Relaxed structures: Fm-3m TiN(100) on P21/c Ag2SiS3(001)

5 cells of TiN(100) on 1 of Ag2SiS3(001), with [031] along [100]; the film is strained by −1.2% and −1.6% in the plane and +0.7% along its normal. The learned potential PET-MAD placed the film on the substrate, for up to three pairs of terminations. DFT then relaxed up to 6 Å on each side of the interface, with the rest of the substrate held and the rest of the film rigid, and the same atoms of each slab alone.

The interface (16 Ag, 30 N, 24 S, 8 Si and 30 Ti atoms), relaxed in r2SCAN+rVV10:
108
Lattice="6.5875 0 0 0 6.6115 0 0 0 48" pbc="T T F"
Ag 1.052 6.537 6.684
S 6.018 1.668 6.76
S 2.569 4.672 6.904
Ag 0.326 3.821 7.691
S 3.085 1.165 8.465
Si 5.247 1.034 8.6
Si 3.2 5.605 8.671
S 5.347 5.491 8.913
Ag 1.731 2.574 10.056
S 5.893 2.005 10.35
S 2.252 4.991 10.444
Ag 4.195 3.529 11.542
Ag 0.806 0.223 11.573
S 2.739 1.676 12.67
S 5.68 5.317 12.722
Ag 3.27 5.88 13.201
S 6.185 2.176 14.162
Si 1.756 2.28 14.421
Si 6.295 4.332 14.459
S 1.866 4.436 14.718
Ag 4.781 0.731 15.679
S 2.371 1.294 16.158
S 5.312 4.935 16.21
Ag 3.855 3.083 17.338
Ag 0.658 6.388 17.307
S 5.789 1.629 18.434
S 2.142 4.6 18.486
Ag 6.32 4.037 18.966
S 2.647 1.13 19.926
Si 4.806 1.026 20.186
Si 2.757 5.585 20.223
S 4.916 5.482 20.483
Ag 1.243 2.574 21.443
S 5.421 2.011 21.923
S 1.774 4.982 21.975
Ag 0.318 0.223 23.102
Ag 3.708 3.529 23.071
S 2.254 1.669 24.168
S 5.194 5.331 24.281
Ag 2.775 5.869 24.678
S 5.676 2.188 25.705
Si 1.255 2.27 25.91
Si 5.823 4.34 26.014
S 1.408 4.43 26.212
Ag 4.197 0.664 27.206
S 1.794 1.294 27.679
S 5.002 4.991 27.828
Ag 3.305 3.209 28.256
N 2.114 0.903 30.647
N 6.063 2.229 30.582
N 3.418 3.557 30.577
N 0.797 4.881 30.588
N 4.736 6.207 30.618
Ti 1.424 2.873 30.747
Ti 5.42 4.242 30.705
Ti 0.138 0.252 30.751
Ti 4.102 1.55 30.76
Ti 2.751 5.548 30.767
N 0.131 0.25 32.741
N 4.087 1.57 32.739
N 1.451 2.895 32.738
N 5.4 4.215 32.728
N 2.764 5.536 32.745
Ti 2.108 0.911 32.791
Ti 6.058 2.241 32.775
Ti 3.43 3.552 32.778
Ti 0.782 4.87 32.775
Ti 4.746 6.195 32.783
Ti 0.132 0.247 34.843
Ti 4.086 1.573 34.842
Ti 1.445 2.892 34.838
Ti 5.403 4.22 34.834
Ti 2.767 5.535 34.842
N 2.109 0.909 34.91
N 6.06 2.233 34.902
N 3.425 3.555 34.899
N 0.791 4.877 34.903
N 4.743 6.199 34.906
N 0.133 0.249 36.986
Ti 2.108 0.91 37.02
N 4.086 1.572 36.986
Ti 6.061 2.232 37.02
N 1.451 2.894 36.986
Ti 3.426 3.554 37.02
N 5.403 4.216 36.986
Ti 0.791 4.877 37.02
N 2.768 5.539 36.986
Ti 4.743 6.199 37.02
Ti 0.129 0.251 39.105
N 2.108 0.912 39.127
Ti 4.082 1.573 39.105
N 6.06 2.234 39.127
Ti 1.447 2.896 39.105
N 3.425 3.557 39.127
Ti 5.399 4.218 39.105
N 0.79 4.879 39.127
Ti 2.764 5.54 39.105
N 4.742 6.201 39.127
Ti 2.108 0.913 41.122
Ti 6.06 2.235 41.122
Ti 3.425 3.557 41.122
Ti 0.79 4.88 41.122
Ti 4.743 6.202 41.122
N 0.133 0.249 41.321
N 4.085 1.572 41.321
N 1.45 2.894 41.321
N 5.403 4.216 41.321
N 2.768 5.539 41.321

The strained slab of Fm-3m TiN(100) alone (30 N and 30 Ti atoms), relaxed in r2SCAN+rVV10:
60
Lattice="6.5875 0 0 0 6.6115 0 0 0 24" pbc="T T F"
N 2.109 0.913 6.635
N 6.061 2.235 6.635
N 3.426 3.558 6.635
N 0.791 4.88 6.635
N 4.744 6.202 6.635
Ti 0.132 0.252 6.822
Ti 4.085 1.574 6.822
Ti 1.45 2.897 6.822
Ti 5.402 4.219 6.822
Ti 2.767 5.541 6.822
N 0.133 0.252 8.802
Ti 2.109 0.913 8.843
N 4.085 1.574 8.802
Ti 6.061 2.235 8.843
N 1.45 2.896 8.802
Ti 3.426 3.558 8.843
N 5.403 4.219 8.802
Ti 0.791 4.88 8.843
N 2.768 5.541 8.802
Ti 4.744 6.202 8.843
Ti 0.133 0.252 10.895
Ti 4.086 1.574 10.895
Ti 1.45 2.897 10.895
Ti 5.403 4.219 10.895
Ti 2.768 5.541 10.895
N 2.109 0.913 10.967
N 6.062 2.235 10.967
N 3.427 3.558 10.967
N 0.792 4.88 10.967
N 4.744 6.202 10.967
N 0.134 0.253 13.048
N 4.086 1.575 13.048
N 1.451 2.897 13.048
N 5.404 4.22 13.048
N 2.769 5.542 13.048
Ti 2.108 0.913 13.082
Ti 6.061 2.235 13.082
Ti 3.426 3.558 13.082
Ti 0.791 4.88 13.082
Ti 4.744 6.202 13.082
Ti 0.13 0.254 15.167
N 2.108 0.915 15.189
Ti 4.082 1.577 15.167
N 6.06 2.238 15.189
Ti 1.447 2.899 15.167
N 3.425 3.56 15.189
Ti 5.4 4.221 15.167
N 0.79 4.882 15.189
Ti 2.765 5.544 15.167
N 4.743 6.205 15.189
Ti 2.108 0.916 17.184
Ti 6.061 2.238 17.184
Ti 3.426 3.561 17.184
Ti 0.791 4.883 17.184
Ti 4.743 6.205 17.184
N 0.133 0.253 17.383
N 4.086 1.575 17.383
N 1.45 2.897 17.383
N 5.403 4.22 17.383
N 2.768 5.542 17.383

The interface (16 Ag, 30 N, 24 S, 8 Si and 30 Ti atoms), relaxed in r2SCAN+rVV10:
108
Lattice="6.5875 0 0 0 6.6115 0 0 0 48" pbc="T T F"
Ag 4.303 3.221 6.677
S 6.163 1.689 6.837
S 2.569 4.848 6.811
Ag 0.416 3.919 7.678
S 3.099 1.187 8.468
Si 5.276 1.073 8.635
Si 3.235 5.642 8.63
S 5.388 5.536 8.904
Ag 1.721 2.577 10.052
S 5.896 2.011 10.406
S 2.267 4.996 10.386
Ag 4.195 3.529 11.544
Ag 0.806 0.223 11.575
S 2.739 1.676 12.671
S 5.68 5.317 12.723
Ag 3.27 5.88 13.203
S 6.185 2.176 14.163
Si 1.756 2.28 14.423
Si 6.295 4.332 14.46
S 1.866 4.436 14.72
Ag 4.781 0.731 15.68
S 2.371 1.294 16.16
S 5.312 4.935 16.212
Ag 3.855 3.083 17.339
Ag 0.658 6.388 17.308
S 5.789 1.629 18.435
S 2.142 4.6 18.487
Ag 6.32 4.037 18.967
S 2.647 1.13 19.928
Si 4.806 1.026 20.187
Si 2.757 5.585 20.224
S 4.916 5.482 20.484
Ag 1.243 2.574 21.444
S 5.421 2.011 21.924
S 1.774 4.982 21.976
Ag 0.318 0.223 23.103
Ag 3.708 3.529 23.072
S 2.257 1.691 24.249
S 5.175 5.328 24.206
Ag 2.765 5.884 24.679
S 5.694 2.175 25.708
Si 5.782 4.342 25.944
Si 1.257 2.319 25.987
S 1.358 4.487 26.212
Ag 4.19 0.647 27.196
S 4.832 4.869 27.732
S 1.918 1.487 27.793
Ag 0.142 6.421 28.261
N 3.043 1.225 30.627
N 5.667 2.556 30.59
N 1.722 3.882 30.594
N 0.403 6.516 30.586
Ti 1.085 1.914 30.719
Ti 6.307 4.512 30.749
N 4.345 5.206 30.656
Ti 4.993 0.59 30.768
Ti 3.696 3.221 30.759
Ti 2.387 5.843 30.775
N 5.011 0.574 32.747
N 1.058 1.892 32.736
N 3.694 3.215 32.749
N 6.33 4.54 32.745
Ti 3.032 1.234 32.791
Ti 5.677 2.554 32.782
Ti 1.711 3.87 32.783
Ti 4.354 5.199 32.798
N 2.374 5.857 32.752
Ti 0.398 6.525 32.786
Ti 5.013 0.573 34.849
Ti 1.062 1.896 34.842
Ti 6.327 4.534 34.845
Ti 2.373 5.86 34.849
N 3.035 1.232 34.914
N 5.67 2.554 34.91
Ti 3.693 3.216 34.85
N 1.718 3.878 34.91
N 4.352 5.2 34.918
N 0.4 6.522 34.907
N 5.013 0.572 36.994
Ti 3.035 1.233 37.027
N 1.06 1.894 36.994
Ti 5.67 2.556 37.027
N 3.695 3.216 36.994
Ti 1.718 3.878 37.027
N 6.33 4.538 36.994
Ti 4.353 5.2 37.027
N 2.378 5.861 36.994
Ti 0.4 6.522 37.027
Ti 5.009 0.57 39.113
N 3.034 1.231 39.135
Ti 1.056 1.892 39.113
N 5.67 2.553 39.135
Ti 3.691 3.214 39.113
N 1.717 3.876 39.135
Ti 6.326 4.537 39.113
N 4.352 5.198 39.135
Ti 2.374 5.859 39.113
N 0.4 6.52 39.135
Ti 3.035 1.23 41.129
Ti 5.67 2.553 41.129
Ti 1.717 3.875 41.129
Ti 4.352 5.197 41.129
Ti 0.4 6.52 41.129
N 5.012 0.571 41.328
N 1.06 1.894 41.328
N 3.695 3.216 41.328
N 6.33 4.538 41.328
N 2.377 5.861 41.328
